Relaxed structures: Fm-3m PaN(100) on Fm-3m Cu(100)

1 cell of PaN(100) on 2 of Cu(100), with [01-1] along [001]; the film is strained by +2.3% and +2.3% in the plane and −1.8% along its normal. The learned potential PET-MAD placed the film on the substrate, for up to three pairs of terminations. DFT then relaxed up to 6 Å on each side of the interface, with the rest of the substrate held and the rest of the film rigid, and the same atoms of each slab alone.

The interface (14 Cu, 5 N and 5 Pa atoms), relaxed in r2SCAN+rVV10:
24
Lattice="2.5239 2.5239 0 -2.5239 2.5239 0 0 0 35.84" pbc="T T F"
Cu 0 2.523 6.53
Cu 0 5.047 6.53
Cu -1.263 3.784 8.248
Cu 1.261 3.784 8.248
Cu 0.001 0.001 10.026
Cu 0.001 2.525 10.026
Cu -1.262 1.262 11.78
Cu 1.262 1.262 11.78
Cu 0 0.001 13.542
Cu 0 2.524 13.542
Cu -1.263 1.263 15.309
Cu 1.262 1.263 15.309
Cu 0 0.002 17.07
Cu -0.001 2.525 17.07
Pa 1.266 1.277 19.568
N -1.262 1.279 19.945
N 1.267 1.278 22.003
Pa -1.256 1.276 22.138
N -1.26 1.277 24.558
Pa 1.264 1.277 24.558
Pa -1.266 1.271 26.968
N 1.246 1.28 27.056
Pa 1.249 1.273 29.309
N 1.161 3.812 29.379

The strained slab of Fm-3m PaN(100) alone (5 N and 5 Pa atoms), relaxed in r2SCAN+rVV10:
10
Lattice="2.5239 2.5239 0 -2.5239 2.5239 0 0 0 23.04" pbc="T T F"
N -1.249 1.269 6.629
Pa 1.27 1.271 6.726
Pa -1.252 1.271 9.104
N 1.268 1.272 9.059
N -1.257 1.271 11.518
Pa 1.267 1.271 11.518
Pa -1.263 1.265 13.928
N 1.249 1.274 14.017
Pa 1.252 1.267 16.27
N 1.164 3.806 16.34
